Relaxed crystal structures

Ar2LaMoF6 (Fm-3m), relaxed in r2SCAN+U:
{"group": "Fm-3m", "cell": {"a": 8.86}, "sites": [["Ar", "8c", 0.25, 0.25, 0.25], ["La", "4a", 0, 0, 0], ["Mo", "4b", 0.5, 0.5, 0.5], ["F", "24e", 0.2657, 0, 0]]}

Ar2BiMoF6 (Fm-3m), relaxed in r2SCAN+U:
{"group": "Fm-3m", "cell": {"a": 8.734}, "sites": [["Ar", "8c", 0.25, 0.25, 0.25], ["Bi", "4a", 0, 0, 0], ["Mo", "4b", 0.5, 0.5, 0.5], ["F", "24e", 0.2615, 0, 0]]}
